RbNaZnTe2 (C2/c)

RbNaZnTe2 was derived from CsNaZnS2 (C2/c; itself a constructed crystal) by replacing Cs by Rb, then replacing S by Te.

Structure relaxed by HSE06 in the program VASP. Also run on that structure: mBJ (VASP). Relaxed separately: r2SCAN (VASP) and the machine-learned potential MACE-MPA-0.

Computing times, on virtual CPUs of a shared Intel Xeon server
Method | k-points | One run
HSE06 (VASP) | 3×3×3 | 12 min on 16 CPUs
r2SCAN (VASP) | 5×5×5 | 4.3 min on 12 CPUs
mBJ (VASP) | 5×5×5 | 7.5 min on 4 CPUs
mBEEF (VASP) | 5×5×5 | 13 min on 6 CPUs
HSEsol (VASP) | 3×3×3 | 7 min on 16 CPUs
MACE-MPA-0 | n/a | under 1 s on 1 CPU
One run is the wall time to compute the 10-atom cell from scratch, at fixed geometry with those k-points, plus any analysis of its bands, orbitals and charges, which differs between methods. Semilocal runs correct the energies, forces and stresses of HSE06 (VASP) for a coarse k-mesh, and a single run's time leaves them out.

Spin-orbit coupling is left out of the properties listed below, though the crystal holds Te. The HSE06 k-mesh is coarse, which can put its gap about 0.05 eV off.

data_RbNaZnTe2
_symmetry_space_group_name_H-M 'C2/c'
_symmetry_Int_Tables_number 15
_cell_length_a 9.454
_cell_length_b 12.696
_cell_length_c 7.373
_cell_angle_alpha 90
_cell_angle_beta 125.5
_cell_angle_gamma 90
loop_
_atom_site_label
_atom_site_fract_x
_atom_site_fract_y
_atom_site_fract_z
Na1 0 0.2385 0.25
Te1 0.3133 0.1078 0.3588
Zn1 0 0.5029 0.25
Rb1 0 0.1222 0.75

Zn has 4 Te at 2.68 to 2.74 Å.

At 0 K, MACE-MPA-0 finds almost no stiffness against one strain.

Property | Method and value
Band gap (eV) | HSE06 gives 2.60, r2SCAN gives 2.37, mBJ gives 3.18
Formation energy (eV/atom) | HSE06 gives −0.918, r2SCAN gives −0.954, MACE-MPA-0 gives −0.814
Volume per atom (Å³) | HSE06 gives 36.02, r2SCAN gives 35.52, MACE-MPA-0 gives 36.21
Harmonic-mean electron mass (m_e) | r2SCAN gives 0.215
Harmonic-mean hole mass (m_e) | r2SCAN gives 0.91

In HSE06 the gap is direct; the valence edge is mainly Te p; the conduction edge is mainly Te s and Zn s.